Relaxed structures: I41/amd YSi2(001) on Fm-3m Cu(111)

5 cells of YSi2(001) on 15 of Cu(111), with [120] along [3-41]; the film is strained by +4.9% and +1.0% in the plane and −4.5% along its normal. The learned potential PET-MAD placed the film on the substrate, for up to three pairs of terminations. DFT then relaxed up to 6 Å on each side of the interface, with the rest of the substrate held and the rest of the film rigid, and the same atoms of each slab alone.

The interface (90 Cu, 40 Si and 20 Y atoms), relaxed in r2SCAN+rVV10:
150
Lattice="-2.5239 8.7432 0 -8.8338 -2.1858 0 0 0 38.4" pbc="T T F"
Cu -7.571 -1.462 6.937
Cu -8.833 0.724 6.937
Cu -6.309 0.724 6.937
Cu -3.785 0.724 6.937
Cu -1.261 0.724 6.937
Cu -10.095 2.909 6.937
Cu -7.571 2.909 6.937
Cu -5.047 2.909 6.937
Cu -2.523 2.909 6.937
Cu -8.833 5.095 6.937
Cu -6.309 5.095 6.937
Cu -3.785 5.095 6.937
Cu -7.571 7.281 6.937
Cu -5.047 7.281 6.937
Cu -2.523 7.281 6.937
Cu -8.834 -0.734 8.965
Cu -6.31 -0.734 8.965
Cu -3.786 -0.734 8.965
Cu -7.572 1.452 8.965
Cu -5.048 1.452 8.965
Cu -2.524 1.452 8.965
Cu -8.834 3.638 8.965
Cu -6.31 3.638 8.965
Cu -3.786 3.638 8.965
Cu -1.262 3.638 8.965
Cu -10.096 5.823 8.965
Cu -7.572 5.824 8.965
Cu -5.048 5.824 8.965
Cu -2.524 5.824 8.965
Cu -3.786 8.009 8.965
Cu -8.829 -2.184 10.998
Cu -7.567 0.002 10.998
Cu -5.043 0.002 10.998
Cu -2.519 0.002 10.998
Cu -8.829 2.188 10.998
Cu -6.305 2.188 10.998
Cu -3.781 2.188 10.998
Cu -1.257 2.188 10.998
Cu -10.091 4.374 10.998
Cu -7.567 4.374 10.998
Cu -5.043 4.374 10.998
Cu -2.519 4.374 10.998
Cu -8.829 6.559 10.998
Cu -6.305 6.559 10.998
Cu -3.781 6.559 10.998
Cu -7.565 -1.467 13.013
Cu -3.782 0.745 13.014
Cu -1.26 0.722 13.005
Cu -8.812 5.075 13.041
Cu -7.561 7.261 13.016
Cu -5.037 7.271 13.03
Cu -2.503 7.266 13.039
Cu -6.3 0.734 13.05
Cu -8.823 0.751 13.075
Cu -10.066 2.901 13.085
Cu -7.536 2.914 13.086
Cu -5.024 2.927 13.09
Cu -2.499 2.945 13.085
Cu -6.281 5.075 13.056
Cu -3.762 5.094 13.055
Cu -6.281 -0.77 15.025
Cu -8.852 -0.749 15.004
Cu -3.798 -0.694 14.999
Cu -2.494 1.467 15.03
Cu -3.781 7.995 15.039
Cu -5.045 1.463 15.096
Cu -8.795 3.603 15.138
Cu -10.054 5.821 15.053
Cu -7.546 5.775 15.064
Cu -5.008 5.809 15.091
Cu -2.512 5.795 15.107
Cu -7.535 1.464 15.163
Cu -6.276 3.649 15.23
Cu -3.764 3.673 15.201
Cu -1.232 3.648 15.286
Cu -6.266 6.689 16.939
Cu -7.615 -0.197 16.963
Cu -2.586 -0.011 17.035
Cu -10.133 4.41 17.039
Cu -11.298 6.492 17.042
Cu -3.715 2.09 17.055
Cu -5.131 -0.008 17.157
Cu -1.252 2.067 17.213
Cu -8.75 6.506 17.151
Cu -3.777 6.594 17.161
Cu -6.155 2.257 17.314
Cu -7.691 4.257 17.306
Cu -8.665 1.954 17.498
Cu -2.513 4.357 17.483
Cu -5.2 4.571 17.487
Si -1.263 0.033 18.87
Si -6.901 0.639 18.857
Si -4.069 3.197 18.936
Si -9.786 3.359 18.939
Si -6.974 5.913 18.851
Y -4.107 0.264 19.991
Y -9.762 6.331 19.99
Y -1.119 2.863 20.135
Y -3.909 5.909 20.108
Y -6.928 3.285 20.191
Si -1.252 0.014 21.135
Si -7.049 0.414 21.115
Si -6.811 6.174 21.103
Si -4.018 3.054 21.193
Si -9.843 3.546 21.192
Si -8.567 -0.876 22.339
Si -5.546 1.727 22.347
Si -8.307 4.865 22.346
Si -5.297 7.462 22.336
Si -2.514 4.392 22.36
Y -5.668 -1.075 23.458
Y -2.642 1.543 23.48
Y -8.443 1.977 23.486
Y -5.414 4.614 23.485
Y -2.385 7.234 23.479
Si -8.572 -0.86 24.649
Si -5.544 1.763 24.649
Si -2.515 4.386 24.649
Si -8.32 4.823 24.649
Si -5.291 7.446 24.649
Si -4.148 0.239 25.754
Si -1.12 2.862 25.754
Si -6.925 3.3 25.754
Si -3.896 5.923 25.754
Si -9.701 6.36 25.754
Y -1.249 0.02 26.897
Y -7.054 0.458 26.897
Y -4.025 3.08 26.897
Y -9.83 3.518 26.897
Y -6.801 6.141 26.897
Si -4.148 0.24 28.041
Si -1.12 2.863 28.041
Si -6.925 3.3 28.041
Si -3.896 5.923 28.041
Si -9.701 6.36 28.041
Si -5.668 -1.067 29.257
Si -2.64 1.556 29.257
Si -8.445 1.993 29.257
Si -5.416 4.616 29.257
Si -2.387 7.239 29.257
Y -8.565 -0.854 30.447
Y -5.536 1.769 30.447
Y -2.508 4.392 30.447
Y -8.313 4.829 30.447
Y -5.284 7.452 30.447
Si -5.665 -1.077 31.531
Si -2.636 1.546 31.531
Si -8.441 1.983 31.531
Si -5.413 4.606 31.531
Si -2.384 7.229 31.531

The strained slab of I41/amd YSi2(001) alone (40 Si and 20 Y atoms), relaxed in r2SCAN+rVV10:
60
Lattice="-2.5239 8.7432 0 -8.8338 -2.1858 0 0 0 25.92" pbc="T T F"
Si -1.246 0.014 6.667
Si -7.051 0.451 6.667
Si -4.023 3.074 6.667
Si -9.828 3.511 6.667
Si -6.8 6.134 6.667
Y -4.15 0.234 7.768
Y -1.121 2.856 7.767
Y -6.926 3.293 7.767
Y -3.898 5.916 7.767
Y -9.702 6.353 7.768
Si -1.248 0.016 8.926
Si -7.053 0.453 8.927
Si -4.025 3.077 8.926
Si -9.83 3.513 8.926
Si -6.801 6.136 8.926
Si -8.564 -0.862 10.124
Si -5.535 1.761 10.124
Si -2.506 4.384 10.124
Si -8.312 4.821 10.124
Si -5.283 7.444 10.124
Y -5.663 -1.08 11.27
Y -2.635 1.542 11.27
Y -8.44 1.98 11.27
Y -5.411 4.603 11.269
Y -2.383 7.226 11.27
Si -8.57 -0.864 12.407
Si -5.541 1.759 12.407
Si -2.513 4.382 12.407
Si -8.318 4.819 12.407
Si -5.289 7.442 12.407
Si -4.146 0.235 13.512
Si -1.117 2.858 13.512
Si -6.922 3.295 13.512
Si -3.894 5.918 13.512
Si -9.699 6.355 13.512
Y -1.246 0.016 14.655
Y -7.051 0.453 14.655
Y -4.023 3.076 14.655
Y -9.828 3.513 14.655
Y -6.799 6.136 14.655
Si -4.146 0.235 15.799
Si -1.117 2.858 15.799
Si -6.922 3.295 15.799
Si -3.894 5.918 15.799
Si -9.699 6.355 15.799
Si -5.666 -1.072 17.015
Si -2.637 1.551 17.015
Si -8.442 1.988 17.015
Si -5.414 4.611 17.015
Si -2.385 7.234 17.015
Y -8.563 -0.859 18.205
Y -5.534 1.764 18.205
Y -2.505 4.387 18.205
Y -8.31 4.824 18.205
Y -5.282 7.447 18.205
Si -5.663 -1.082 19.289
Si -2.634 1.541 19.289
Si -8.439 1.978 19.289
Si -5.41 4.601 19.289
Si -2.381 7.224 19.289
